Ti2InSb3 (P-4m2)

This crystal was derived from Ti2ZnSb3 (P-4m2; itself a constructed crystal) by replacing Zn by In.

Structure relaxed by r2SCAN in our DFT code. Relaxed separately: PBEsol (our DFT code).

Computing times, on virtual CPUs of a shared AMD EPYC server
Method | k-points | One run
r2SCAN (our DFT code) | 10×10×5 | 69 s on 1 CPU
PBEsol (our DFT code) | 10×10×5 | 42 s on 1 CPU
LAK (VASP) | 10×10×5 | not given
OFR2 (VASP) | 10×10×5 | not given
HSE06 (our DFT code) | 8×8×4 | 71 s on 4 CPUs
One run is the wall time to compute the 6-atom cell from scratch, at fixed geometry with those k-points, plus any analysis of its bands, orbitals and charges, which differs between methods.

The plasma energy is the unscreened one, from the bands' slopes on the Fermi surface, which was sampled on a fine grid of its own, and not on the k-mesh. It is not the plasmon's energy, which is shifted by transitions between bands. Among metals that have been measured, Drude fits to optical data mostly come within 10% of such values for simple and noble metals. They are up to about 40% lower for transition metals and their compounds, and lower still for strongly correlated ones. The mean over directions is a root mean square, and can be far from the value in any one direction: here the values in the basal plane and along c differ by a factor of up to 2.1. The resistivity is only the part that phonons cause in a perfect, ordered crystal, by the Boltzmann equation with harmonic phonons and no thermal expansion. In tests, half of 74 compounds measured 1.1 to 2 times r2SCAN's value, or 1.2 to 2.1 times PBEsol's, in part from their defects. A quarter measured more, carbides often several times as much, and a few about a third less than was computed. The mean over directions is the inverse of the mean conductivity, and is near a polycrystal's value.

data_Ti2InSb3
_symmetry_space_group_name_H-M 'P-4m2'
_symmetry_Int_Tables_number 115
_cell_length_a 3.955
_cell_length_b 3.955
_cell_length_c 8.394
_cell_angle_alpha 90
_cell_angle_beta 90
_cell_angle_gamma 90
loop_
_atom_site_label
_atom_site_fract_x
_atom_site_fract_y
_atom_site_fract_z
Ti1 0 0.5 0.2675
In1 0 0 0
Sb1 0.5 0.5 0
Sb2 0.5 0 0.3818

At 0 K, r2SCAN finds no imaginary vibration in a supercell of 192 atoms.

Property | Method and value
Formation energy (eV/atom) | r2SCAN gives −0.298, PBEsol gives −0.309
Volume per atom (Å³) | r2SCAN gives 21.88, PBEsol gives 21.22
Resistivity from phonons at 300 K (mean over directions), in μΩ cm | r2SCAN gives 52.4, PBEsol gives 42.9
Drude plasma energy (mean over directions), in eV | r2SCAN gives 3.37, PBEsol gives 3.31

It has no band gap in r2SCAN, and the states at the Fermi level are mainly Ti d. It has none in HSE06 either. LAK in the program VASP disagrees on the formation energy, giving −0.151 eV/atom.